Relaxed structures from a DFT study of these cases:
- the reaction Hf* + CH3CN(g) → Hf(CH3CN)* at a top Hf atom (originally bonded to already come out onto the surface, 6.3 Å from its site, and has 6 F) on fluorinated monoclinic HfO2(-111), with 18.3 F per nm²
- the reaction Hf(CH3CN)* + 4 F* → Hf vacancy + HfF4(CH3CN)(g) at a top Hf atom (originally bonded to already come out onto the surface, 6.3 Å from its site, and has 6 F) on fluorinated monoclinic HfO2(-111), with 18.3 F per nm²
- the reaction Hf* + 4 F* → Hf vacancy + HfF4(g) at a top Hf atom (originally bonded to already come out onto the surface, 6.3 Å from its site, and has 6 F) on fluorinated monoclinic HfO2(-111), with 18.3 F per nm²
- the reaction Hf* + 4 F* + CH3CN(g) → Hf vacancy + HfF4(CH3CN)(g) at a top Hf atom (originally bonded to already come out onto the surface, 6.3 Å from its site, and has 6 F) on fluorinated monoclinic HfO2(-111), with 18.3 F per nm²
- a top Hf atom (originally bonded to already come out onto the surface, 6.3 Å from its site, and has 6 F) carrying 1 CH3CN on fluorinated monoclinic HfO2(-111), with 18.3 F per nm²

They can include metastable forms and reference structures, such as a clean host or a free molecule. Learned potentials proposed many of the starting structures, and made any amorphous part.

A slab (C2F48H3Hf36NO48), relaxed in r2SCAN+rVV10 with the first 48 atoms held:
138
Lattice="11.8704 0 0 -4.9449 11.0328 0 0 0 30" pbc="T T F"
F 9.338 1.95 6.002
F 3.736 5.632 6
F -1.868 9.308 6
F 6.496 1.331 6.55
F 0.893 5.012 6.549
F 7.156 8.689 6.55
F 2.478 2.904 6.79
F 8.741 6.584 6.793
F 3.136 10.257 6.793
F -0.059 2.375 6.91
F 6.208 6.051 6.912
F 0.603 9.726 6.913
F 7.902 3.656 7.112
F 2.297 7.333 7.113
F -3.308 11.009 7.113
F 10.588 0.273 7.436
F 4.982 3.952 7.436
F -0.624 7.63 7.437
O 4.238 0.622 7.831
Hf 9.644 2.478 7.787
O -1.368 4.301 7.831
Hf 4.039 6.155 7.787
O 4.898 7.978 7.832
Hf -1.566 9.832 7.787
Hf 6.326 0.195 8.047
Hf 0.721 3.875 8.045
Hf 6.986 7.552 8.046
Hf 3.796 2.488 8.232
Hf -1.809 6.166 8.234
Hf 4.457 9.844 8.233
F 8.348 0.873 8.5
F 2.743 4.551 8.499
F -2.862 8.229 8.502
Hf 0.484 0.349 8.714
Hf 6.749 4.027 8.713
Hf 1.143 7.705 8.713
F 1.806 2.053 8.871
O 5.873 2.157 8.941
F 8.072 5.729 8.873
O 0.267 5.835 8.941
F 2.467 9.407 8.875
O 6.533 9.512 8.942
O -0.677 2.062 9.205
O 5.588 5.74 9.205
O -0.017 9.419 9.206
O 8.494 3.226 9.455
O 2.889 6.904 9.455
O -2.716 10.583 9.456
O 3.809 2.872 10.177
O -1.808 6.589 10.174
O 4.462 10.237 10.203
O 6.628 0.194 10.54
O 0.997 3.876 10.47
O 7.24 7.59 10.511
O 0.208 0.249 10.822
O 6.476 3.908 10.812
O 0.861 7.59 10.808
Hf 5.522 1.957 11.088
Hf -0.137 5.663 11.113
O -1.393 4.092 11.237
Hf 6.134 9.343 11.159
O 4.232 0.409 11.302
Hf -0.298 2.309 11.271
Hf 5.96 5.985 11.29
O 4.855 7.764 11.331
Hf 0.374 9.646 11.304
O 9.622 1.693 11.415
Hf 8.544 3.483 11.511
O 3.99 5.332 11.475
Hf 2.913 7.118 11.486
O -1.597 9.042 11.484
Hf -2.679 10.819 11.508
Hf 2.732 3.78 11.693
Hf -2.862 7.492 11.728
Hf 8.396 0.121 11.787
O 7.983 5.552 11.939
O 1.761 1.851 11.994
O 2.42 9.131 12.009
O 7.259 1.92 12.387
O 1.589 5.546 12.357
O -3.967 9.291 12.383
O 4.477 2.884 12.642
O -1.174 6.554 12.671
O 5.073 10.225 12.755
O -0.229 2.592 13.349
O 5.901 6.076 13.341
O 0.318 9.698 13.362
O 2.677 0.074 13.577
O 9.05 3.97 13.566
O 3.216 7.2 13.602
O 8.573 7.285 13.838
O 2.829 10.839 13.832
O 2.427 3.611 13.857
F 0.096 0.126 14.043
O 9.373 1.584 14.041
F 6.509 3.653 14.032
Hf 7.72 5.452 14.049
Hf 1.509 1.731 14.095
Hf 2.091 8.967 14.092
F 5.448 1.088 14.217
F 6.175 8.377 14.246
F 0.738 7.273 14.256
Hf 7.449 1.735 14.629
Hf 4.49 3.256 14.571
F -0.199 4.955 14.561
Hf 2.006 5.548 14.613
Hf -1.326 6.916 14.699
Hf -3.82 9.239 14.767
Hf 4.952 10.824 14.761
Hf 10.432 3.132 14.941
O -1.73 8.842 14.95
Hf -0.808 10.585 15
O 4.028 5.09 15.078
Hf 4.841 6.959 15.065
F 3.951 9.064 15.234
F 3.293 1.823 15.378
F 9.285 5.527 15.526
F 0.649 2.597 15.669
F 6.572 5.793 15.695
F 1.048 9.609 15.702
F 8.437 3.071 15.85
F -3.052 10.837 15.826
F 2.67 7.112 15.866
F 10.581 1.33 16.032
F 5.843 2.577 15.989
F 6.364 9.969 15.977
F 8.191 0.477 16.073
F 1.658 4.826 16.343
F 8.029 8.054 16.258
F -0.469 6.87 16.437
F 4.364 0.042 16.824
F 5.098 7.422 16.88
N -1.128 3.925 17.044
C -0.672 4.558 17.886
H 0.92 5.627 18.6
C -0.088 5.36 18.92
H -0.675 6.27 19.042
H -0.054 4.801 19.855

A slab (C2F48H3Hf36NO48), relaxed in r2SCAN+rVV10 with the first 48 atoms held:
138
Lattice="11.8704 0 0 -4.9449 11.0328 0 0 0 30" pbc="T T F"
F 9.338 1.95 6.002
F 3.736 5.632 6
F -1.868 9.308 6
F 6.496 1.331 6.55
F 0.893 5.012 6.549
F 7.156 8.689 6.55
F 2.478 2.904 6.79
F 8.741 6.584 6.793
F 3.136 10.257 6.793
F -0.059 2.375 6.91
F 6.208 6.051 6.912
F 0.603 9.726 6.913
F 7.902 3.656 7.112
F 2.297 7.333 7.113
F -3.308 11.009 7.113
F 10.588 0.273 7.436
F 4.982 3.952 7.436
F -0.624 7.63 7.437
O 4.238 0.622 7.831
Hf 9.644 2.478 7.787
O -1.368 4.301 7.831
Hf 4.039 6.155 7.787
O 4.898 7.978 7.832
Hf -1.566 9.832 7.787
Hf 6.326 0.195 8.047
Hf 0.721 3.875 8.045
Hf 6.986 7.552 8.046
Hf 3.796 2.488 8.232
Hf -1.809 6.166 8.234
Hf 4.457 9.844 8.233
F 8.348 0.873 8.5
F 2.743 4.551 8.499
F -2.862 8.229 8.502
Hf 0.484 0.349 8.714
Hf 6.749 4.027 8.713
Hf 1.143 7.705 8.713
F 1.806 2.053 8.871
O 5.873 2.157 8.941
F 8.072 5.729 8.873
O 0.267 5.835 8.941
F 2.467 9.407 8.875
O 6.533 9.512 8.942
O -0.677 2.062 9.205
O 5.588 5.74 9.205
O -0.017 9.419 9.206
O 8.494 3.226 9.455
O 2.889 6.904 9.455
O -2.716 10.583 9.456
O 3.803 2.941 10.188
O -1.802 6.582 10.159
O 4.477 10.281 10.169
O 6.591 0.24 10.494
O 0.997 3.825 10.475
O 7.284 7.549 10.477
O 0.222 0.246 10.824
O 6.481 3.931 10.819
O 0.862 7.626 10.801
Hf 5.471 1.999 11.119
Hf -0.061 5.642 11.062
Hf 6.147 9.32 11.105
O 4.185 0.432 11.239
O 4.885 7.76 11.203
Hf -0.283 2.304 11.294
O -1.375 4.093 11.278
Hf 5.987 5.987 11.313
Hf 0.367 9.68 11.286
O 9.637 1.695 11.546
Hf 8.549 3.492 11.496
Hf 2.929 7.149 11.523
O -1.589 9.033 11.542
Hf -2.675 10.812 11.492
O 4.072 5.355 11.589
Hf 8.359 0.124 11.708
Hf -2.862 7.444 11.701
Hf 2.743 3.819 11.766
O 2.391 9.238 11.943
O 8.039 5.509 12.036
O 1.756 1.828 12.053
O 1.683 5.584 12.171
O 7.247 1.94 12.351
O -3.979 9.21 12.372
O -1.151 6.557 12.575
O 5.094 10.204 12.644
O 4.361 2.823 12.708
O 0.411 10.025 13.336
O -0.236 2.559 13.392
O 6.087 6.331 13.375
O 3.46 7.632 13.532
O 8.958 3.706 13.615
O -2.315 10.964 13.595
O 3.022 11.008 13.847
O -3.147 7.23 13.914
F 0.856 7.486 13.878
O 2.244 3.573 14.05
F 6.342 3.775 13.952
Hf 1.495 1.631 14.129
F 0.001 5.016 14.123
Hf 2.152 9.129 14.053
F -4.821 11.001 14.084
Hf 7.759 5.403 14.187
F 5.558 1.329 14.487
Hf -1.063 6.96 14.494
F 6.157 8.725 14.542
Hf 7.611 2.021 14.566
Hf -3.564 9.227 14.61
Hf 5.011 10.666 14.643
Hf 4.359 3.338 14.691
O 9.612 1.586 14.806
O 3.921 5.243 14.767
Hf -1.252 3.321 14.99
Hf 4.815 7.019 14.966
O -1.514 8.831 14.955
Hf -0.695 10.68 15.038
F 3.266 1.69 15.337
Hf 1.807 5.214 15.375
F -2.135 5.398 15.39
F 3.776 9.231 15.451
F 0.282 1.92 15.71
F 6.599 5.926 15.727
F 1.042 9.568 15.693
F 7.981 3.695 15.755
F 2.607 6.993 15.86
F -3.009 10.76 15.852
F 0.204 6.582 16.054
F 7.463 1.059 16.23
F 7.997 8.291 16.236
F 5.443 3.145 16.262
F 0.231 4.187 16.275
F 5.838 10.617 16.386
F 2.705 4.083 16.646
F 4.964 7.438 16.818
F 4.42 0.022 16.888
N 10.05 2.778 17.136
C 9.699 2.02 17.924
H 9.734 0.094 18.632
H 8.162 0.925 18.746
C 9.241 1.04 18.864
H 9.48 1.346 19.882

A slab (C2F48H3Hf36NO48), relaxed in r2SCAN+rVV10 with the first 48 atoms held:
138
Lattice="11.8704 0 0 -4.9449 11.0328 0 0 0 30" pbc="T T F"
F 9.338 1.95 6.002
F 3.736 5.632 6
F -1.868 9.308 6
F 6.496 1.331 6.55
F 0.893 5.012 6.549
F 7.156 8.689 6.55
F 2.478 2.904 6.79
F 8.741 6.584 6.793
F 3.136 10.257 6.793
F -0.059 2.375 6.91
F 6.208 6.051 6.912
F 0.603 9.726 6.913
F 7.902 3.656 7.112
F 2.297 7.333 7.113
F -3.308 11.009 7.113
F 10.588 0.273 7.436
F 4.982 3.952 7.436
F -0.624 7.63 7.437
O 4.238 0.622 7.831
Hf 9.644 2.478 7.787
O -1.368 4.301 7.831
Hf 4.039 6.155 7.787
O 4.898 7.978 7.832
Hf -1.566 9.832 7.787
Hf 6.326 0.195 8.047
Hf 0.721 3.875 8.045
Hf 6.986 7.552 8.046
Hf 3.796 2.488 8.232
Hf -1.809 6.166 8.234
Hf 4.457 9.844 8.233
F 8.348 0.873 8.5
F 2.743 4.551 8.499
F -2.862 8.229 8.502
Hf 0.484 0.349 8.714
Hf 6.749 4.027 8.713
Hf 1.143 7.705 8.713
F 1.806 2.053 8.871
O 5.873 2.157 8.941
F 8.072 5.729 8.873
O 0.267 5.835 8.941
F 2.467 9.407 8.875
O 6.533 9.512 8.942
O -0.677 2.062 9.205
O 5.588 5.74 9.205
O -0.017 9.419 9.206
O 8.494 3.226 9.455
O 2.889 6.904 9.455
O -2.716 10.583 9.456
O 3.803 2.939 10.189
O -1.802 6.581 10.16
O 4.477 10.28 10.169
O 6.59 0.242 10.495
O 0.998 3.826 10.478
O 7.283 7.548 10.476
O 0.22 0.244 10.823
O 6.481 3.931 10.819
O 0.863 7.626 10.801
Hf 5.468 2 11.123
Hf -0.06 5.642 11.063
Hf 6.146 9.319 11.106
O 4.184 0.431 11.241
O 4.885 7.761 11.204
Hf -0.283 2.304 11.292
O -1.375 4.094 11.279
Hf 5.988 5.987 11.313
Hf 0.366 9.681 11.285
O 9.637 1.695 11.543
Hf 8.549 3.492 11.495
Hf 2.93 7.15 11.522
O -1.59 9.032 11.54
Hf -2.677 10.809 11.491
O 4.072 5.355 11.586
Hf 8.358 0.125 11.707
Hf -2.862 7.443 11.701
Hf 2.746 3.82 11.77
O 2.39 9.24 11.942
O 1.754 1.824 12.048
O 8.04 5.507 12.036
O 1.684 5.587 12.176
O 7.247 1.941 12.353
O -3.98 9.207 12.372
O -1.147 6.561 12.575
O 5.093 10.205 12.644
O 4.361 2.821 12.714
O 0.408 10.021 13.336
O -0.239 2.555 13.389
O 6.093 6.338 13.372
O 3.458 7.638 13.534
O 8.958 3.704 13.615
O -2.318 10.959 13.594
O 3.021 11.011 13.848
O -3.146 7.228 13.915
F 0.863 7.478 13.887
O 2.239 3.569 14.027
F 6.339 3.776 13.954
Hf 1.495 1.628 14.122
F -0.004 5.01 14.117
Hf 2.15 9.133 14.051
F -4.822 10.999 14.087
Hf 7.759 5.401 14.187
F 5.559 1.327 14.491
Hf -1.062 6.96 14.495
F 6.155 8.725 14.542
Hf 7.609 2.025 14.567
Hf -3.565 9.225 14.61
Hf 5.009 10.667 14.644
Hf 4.354 3.342 14.704
O 3.922 5.248 14.729
O 9.612 1.587 14.809
Hf -1.249 3.318 14.988
Hf 4.817 7.02 14.962
O -1.514 8.829 14.957
Hf -0.698 10.679 15.038
F 3.262 1.683 15.329
Hf 1.81 5.212 15.345
F -2.13 5.395 15.39
F 3.773 9.232 15.453
F 0.282 1.917 15.706
F 6.594 5.921 15.725
F 1.042 9.568 15.693
F 7.982 3.698 15.756
F 2.618 6.971 15.873
F -3.006 10.752 15.855
F 0.206 6.574 16.049
F 7.468 1.062 16.233
F 7.995 8.285 16.234
F 5.453 3.147 16.263
F 0.262 4.182 16.268
F 5.836 10.616 16.387
F 2.752 4.038 16.57
F 4.969 7.439 16.815
F 4.421 0.029 16.887
N 10.06 2.789 17.138
C 9.709 2.026 17.922
H 9.744 0.094 18.612
H 8.172 0.924 18.736
C 9.251 1.039 18.855
H 9.493 1.336 19.875

A slab (C2F48H3Hf36NO48), relaxed in r2SCAN+rVV10 with the first 48 atoms held:
138
Lattice="11.8704 0 0 -4.9449 11.0328 0 0 0 30" pbc="T T F"
F 9.338 1.95 6.002
F 3.736 5.632 6
F -1.868 9.308 6
F 6.496 1.331 6.55
F 0.893 5.012 6.549
F 7.156 8.689 6.55
F 2.478 2.904 6.79
F 8.741 6.584 6.793
F 3.136 10.257 6.793
F -0.059 2.375 6.91
F 6.208 6.051 6.912
F 0.603 9.726 6.913
F 7.902 3.656 7.112
F 2.297 7.333 7.113
F -3.308 11.009 7.113
F 10.588 0.273 7.436
F 4.982 3.952 7.436
F -0.624 7.63 7.437
O 4.238 0.622 7.831
Hf 9.644 2.478 7.787
O -1.368 4.301 7.831
Hf 4.039 6.155 7.787
O 4.898 7.978 7.832
Hf -1.566 9.832 7.787
Hf 6.326 0.195 8.047
Hf 0.721 3.875 8.045
Hf 6.986 7.552 8.046
Hf 3.796 2.488 8.232
Hf -1.809 6.166 8.234
Hf 4.457 9.844 8.233
F 8.348 0.873 8.5
F 2.743 4.551 8.499
F -2.862 8.229 8.502
Hf 0.484 0.349 8.714
Hf 6.749 4.027 8.713
Hf 1.143 7.705 8.713
F 1.806 2.053 8.871
O 5.873 2.157 8.941
F 8.072 5.729 8.873
O 0.267 5.835 8.941
F 2.467 9.407 8.875
O 6.533 9.512 8.942
O -0.677 2.062 9.205
O 5.588 5.74 9.205
O -0.017 9.419 9.206
O 8.494 3.226 9.455
O 2.889 6.904 9.455
O -2.716 10.583 9.456
O 3.781 2.906 10.192
O -1.789 6.572 10.171
O 4.479 10.299 10.159
O 6.58 0.207 10.47
O 1.004 3.849 10.523
O 7.276 7.557 10.467
O 0.216 0.26 10.799
O 6.481 3.941 10.816
O 0.87 7.613 10.819
Hf 5.459 2.002 11.111
Hf -0.071 5.647 11.113
Hf 6.151 9.315 11.07
O 4.874 7.773 11.187
O 4.197 0.419 11.291
Hf -0.281 2.299 11.254
O -1.371 4.081 11.323
Hf 5.969 5.989 11.294
Hf 0.373 9.673 11.303
Hf 8.541 3.501 11.52
O 4.03 5.356 11.534
Hf 2.929 7.143 11.517
Hf -2.674 10.832 11.488
O 9.649 1.693 11.59
O -1.579 9.039 11.555
Hf 8.338 0.119 11.692
Hf -2.857 7.456 11.701
Hf 2.765 3.798 11.83
O 8.029 5.545 12.001
O 2.408 9.243 11.972
O 1.751 1.807 12.072
O 7.222 1.904 12.281
O 1.666 5.592 12.315
O -3.979 9.264 12.31
O -1.184 6.537 12.623
O 5.106 10.205 12.608
O 4.458 2.867 12.705
O 5.965 6.252 13.338
F -0.227 2.484 13.366
O 0.455 9.991 13.376
O 3.449 7.569 13.508
O 8.695 3.658 13.613
O -2.306 10.903 13.641
O 8.044 0.007 13.884
O -3.236 7.339 13.863
O 2.284 3.594 13.974
F 0.816 7.448 13.966
Hf 7.654 5.384 14.11
Hf 2.204 9.095 14.092
Hf 1.484 1.624 14.189
O 0.204 0.013 14.275
F -0.092 4.971 14.28
Hf 7.679 2.096 14.446
F 6.166 8.688 14.449
Hf -3.521 9.319 14.468
Hf 5.17 10.687 14.54
F 5.672 1.297 14.604
O 6.434 3.77 14.58
Hf -1.204 6.829 14.586
F 9.743 1.6 14.813
Hf 4.481 3.385 14.759
O 3.9 5.275 14.93
Hf 1.78 5.483 14.941
Hf 4.818 7.055 15.023
O -1.525 8.788 15.037
Hf -0.616 10.636 15.063
F 3.36 1.643 15.154
F 9.342 5.541 15.442
F 3.948 9.232 15.383
F 6.704 6.247 15.705
F 2.555 7.235 15.733
F 1.135 9.59 15.733
F -2.712 10.795 16.039
F 0.747 1.812 16.082
F 0.118 6.504 16.093
F 7.658 1.875 16.338
F 7.635 9.091 16.346
F 1.766 4.445 16.505
F 5.749 10.753 16.545
F 4.681 3.167 16.658
F 4.632 0.119 16.882
F 4.875 7.391 16.897
Hf 0.639 0.064 17.517
N 2.355 1.231 18.333
F -0.422 1.181 18.594
C 3.339 1.665 18.736
H 5.387 1.775 18.669
F -3.93 9.851 18.869
H 4.575 3.261 19.188
C 4.567 2.175 19.268
H 4.665 1.867 20.309

A slab (C2F48H3Hf36NO48), relaxed in r2SCAN+rVV10 with the first 48 atoms held:
138
Lattice="11.8704 0 0 -4.9449 11.0328 0 0 0 30" pbc="T T F"
F 9.338 1.95 6.002
F 3.736 5.632 6
F -1.868 9.308 6
F 6.496 1.331 6.55
F 0.893 5.012 6.549
F 7.156 8.689 6.55
F 2.478 2.904 6.79
F 8.741 6.584 6.793
F 3.136 10.257 6.793
F -0.059 2.375 6.91
F 6.208 6.051 6.912
F 0.603 9.726 6.913
F 7.902 3.656 7.112
F 2.297 7.333 7.113
F -3.308 11.009 7.113
F 10.588 0.273 7.436
F 4.982 3.952 7.436
F -0.624 7.63 7.437
O 4.238 0.622 7.831
Hf 9.644 2.478 7.787
O -1.368 4.301 7.831
Hf 4.039 6.155 7.787
O 4.898 7.978 7.832
Hf -1.566 9.832 7.787
Hf 6.326 0.195 8.047
Hf 0.721 3.875 8.045
Hf 6.986 7.552 8.046
Hf 3.796 2.488 8.232
Hf -1.809 6.166 8.234
Hf 4.457 9.844 8.233
F 8.348 0.873 8.5
F 2.743 4.551 8.499
F -2.862 8.229 8.502
Hf 0.484 0.349 8.714
Hf 6.749 4.027 8.713
Hf 1.143 7.705 8.713
F 1.806 2.053 8.871
O 5.873 2.157 8.941
F 8.072 5.729 8.873
O 0.267 5.835 8.941
F 2.467 9.407 8.875
O 6.533 9.512 8.942
O -0.677 2.062 9.205
O 5.588 5.74 9.205
O -0.017 9.419 9.206
O 8.494 3.226 9.455
O 2.889 6.904 9.455
O -2.716 10.583 9.456
O 3.782 2.91 10.191
O -1.784 6.575 10.17
O 4.482 10.307 10.155
O 6.579 0.209 10.463
O 1.008 3.854 10.532
O 7.275 7.553 10.461
O 0.216 0.262 10.799
O 6.478 3.942 10.816
O 0.875 7.615 10.819
Hf 5.456 2.001 11.109
Hf -0.073 5.652 11.117
Hf 6.156 9.314 11.067
O 4.873 7.775 11.173
O 4.195 0.416 11.291
Hf -0.284 2.302 11.253
O -1.374 4.085 11.311
Hf 5.973 5.992 11.293
Hf 0.377 9.672 11.296
Hf 8.539 3.506 11.519
O 4.035 5.359 11.546
Hf 2.935 7.151 11.518
Hf -2.677 10.822 11.493
O 9.649 1.695 11.6
O -1.572 9.042 11.561
Hf 8.336 0.123 11.683
Hf -2.858 7.461 11.703
Hf 2.766 3.803 11.829
O 8.03 5.541 11.996
O 2.415 9.246 11.969
O 1.752 1.806 12.07
O 7.217 1.908 12.279
O 1.669 5.602 12.331
O -3.977 9.261 12.295
O -1.174 6.545 12.623
O 5.088 10.19 12.603
O 4.445 2.848 12.706
F -0.229 2.517 13.349
O 5.985 6.299 13.333
O 0.482 10.008 13.363
O 3.464 7.585 13.51
O 8.701 3.662 13.619
O -2.291 10.926 13.671
O -3.226 7.336 13.836
O 8.052 0.029 13.873
O 2.293 3.599 13.966
F 0.821 7.475 13.962
Hf 7.656 5.391 14.112
Hf 2.222 9.11 14.097
O 0.186 0.04 14.18
Hf 1.482 1.623 14.16
F -0.097 4.989 14.29
Hf 7.674 2.109 14.436
O 6.413 3.769 14.521
F 6.154 8.727 14.486
Hf -3.55 9.302 14.516
Hf 5.18 10.705 14.515
F 5.651 1.312 14.632
Hf -1.213 6.853 14.588
Hf 4.46 3.385 14.752
F 9.737 1.606 14.866
O 3.902 5.284 14.913
Hf 1.782 5.512 14.906
Hf 4.827 7.057 15.031
O -1.512 8.826 15.009
Hf -0.616 10.647 15.008
F 3.314 1.644 15.225
F 9.337 5.557 15.442
F 3.956 9.278 15.403
F 6.648 6.157 15.714
F 2.557 7.265 15.72
F 1.173 9.685 15.73
F 0.643 2.047 15.992
F 0.12 6.54 16.084
F -3.082 10.86 16.088
F 7.881 8.568 16.233
F 7.622 1.91 16.337
F 1.787 4.497 16.49
F 5.934 10.778 16.526
F 4.716 3.181 16.651
F 4.869 7.405 16.901
F -0.537 11.009 16.892
Hf 0.533 0.608 17.599
N 2.372 1.591 18.331
H 5.471 1.601 18.476
F -0.598 1.77 18.545
C 3.444 1.817 18.682
F -4.155 10.259 18.84
C 4.766 2.069 19.164
H 4.948 3.143 19.177
H 4.869 1.647 20.165

A slab (C2F48H3Hf36NO48), relaxed in r2SCAN+rVV10 with the first 48 atoms held:
138
Lattice="11.8704 0 0 -4.9449 11.0328 0 0 0 30" pbc="T T F"
F 9.338 1.95 6.002
F 3.736 5.632 6
F -1.868 9.308 6
F 6.496 1.331 6.55
F 0.893 5.012 6.549
F 7.156 8.689 6.55
F 2.478 2.904 6.79
F 8.741 6.584 6.793
F 3.136 10.257 6.793
F -0.059 2.375 6.91
F 6.208 6.051 6.912
F 0.603 9.726 6.913
F 7.902 3.656 7.112
F 2.297 7.333 7.113
F -3.308 11.009 7.113
F 10.588 0.273 7.436
F 4.982 3.952 7.436
F -0.624 7.63 7.437
O 4.238 0.622 7.831
Hf 9.644 2.478 7.787
O -1.368 4.301 7.831
Hf 4.039 6.155 7.787
O 4.898 7.978 7.832
Hf -1.566 9.832 7.787
Hf 6.326 0.195 8.047
Hf 0.721 3.875 8.045
Hf 6.986 7.552 8.046
Hf 3.796 2.488 8.232
Hf -1.809 6.166 8.234
Hf 4.457 9.844 8.233
F 8.348 0.873 8.5
F 2.743 4.551 8.499
F -2.862 8.229 8.502
Hf 0.484 0.349 8.714
Hf 6.749 4.027 8.713
Hf 1.143 7.705 8.713
F 1.806 2.053 8.871
O 5.873 2.157 8.941
F 8.072 5.729 8.873
O 0.267 5.835 8.941
F 2.467 9.407 8.875
O 6.533 9.512 8.942
O -0.677 2.062 9.205
O 5.588 5.74 9.205
O -0.017 9.419 9.206
O 8.494 3.226 9.455
O 2.889 6.904 9.455
O -2.716 10.583 9.456
O 3.786 2.898 10.196
O -1.794 6.595 10.163
O 4.477 10.28 10.175
O 6.593 0.214 10.498
O 0.992 3.808 10.496
O 7.283 7.564 10.471
O 0.23 0.271 10.798
O 6.482 3.928 10.82
O 0.858 7.631 10.806
Hf 5.469 1.996 11.117
Hf -0.073 5.638 11.09
Hf 6.15 9.313 11.073
Hf -0.294 2.302 11.233
O 4.891 7.765 11.212
O 4.186 0.419 11.302
O -1.385 4.082 11.283
Hf 5.977 5.987 11.306
Hf 0.385 9.666 11.297
Hf 8.54 3.501 11.515
Hf 2.923 7.133 11.518
Hf -2.674 10.832 11.495
O 9.633 1.688 11.551
O 4.06 5.345 11.555
O -1.583 9.052 11.594
Hf 8.353 0.106 11.731
Hf -2.857 7.454 11.706
Hf 2.769 3.816 11.821
O 8.012 5.555 12.005
O 2.429 9.214 11.97
O 1.745 1.805 12.136
O 1.675 5.59 12.149
O 7.228 1.895 12.346
O -3.997 9.288 12.317
O -1.194 6.497 12.613
O 4.475 2.838 12.704
O 5.168 10.219 12.66
F -0.262 2.568 13.315
O 0.496 10.03 13.333
O 5.95 6.219 13.385
O 3.475 7.553 13.523
O 8.693 3.67 13.574
O -2.365 10.904 13.775
O -3.236 7.319 13.858
F 0.761 7.554 13.944
O 3.107 10.99 13.874
O 2.395 3.653 13.959
Hf 7.682 5.371 14.133
Hf 2.202 9.065 14.091
Hf 1.397 1.728 14.203
F 0.072 5.031 14.264
Hf 7.693 2.105 14.45
Hf -3.529 9.283 14.484
O 0.193 0.103 14.555
F 5.627 1.302 14.62
F 9.756 1.581 14.562
O 6.437 3.732 14.569
Hf -1.126 6.825 14.564
F 6.197 8.695 14.638
Hf 5.168 10.634 14.609
Hf 4.488 3.29 14.748
Hf 4.759 6.943 15.026
O -1.506 8.788 14.961
Hf -0.615 10.625 14.98
O 3.908 5.151 15.196
F 3.232 1.609 15.264
F -2.467 5.549 15.416
F 3.914 9.164 15.422
Hf 1.758 5.118 15.464
F 0.849 2.915 15.731
F 6.702 6.175 15.748
F 2.461 7.051 15.708
F 1.132 9.66 15.731
F 8.566 3.075 16.164
F 0.098 6.355 16.184
F 7.514 0.959 16.25
F -3.807 9.273 16.365
F 4.849 2.933 16.623
F 9.969 0.234 16.67
F -0.921 10.791 16.848
F 4.841 7.33 16.911
F 2.076 4.595 17.236
Hf 8.855 1.652 17.71
H 5.556 5.619 18.166
F 10.386 2.561 18.319
N 7.316 3.059 18.526
H 4.453 4.292 18.589
C 6.458 3.814 18.657
C 5.404 4.768 18.837
F 8.37 0.488 19.108
H 5.396 5.117 19.87
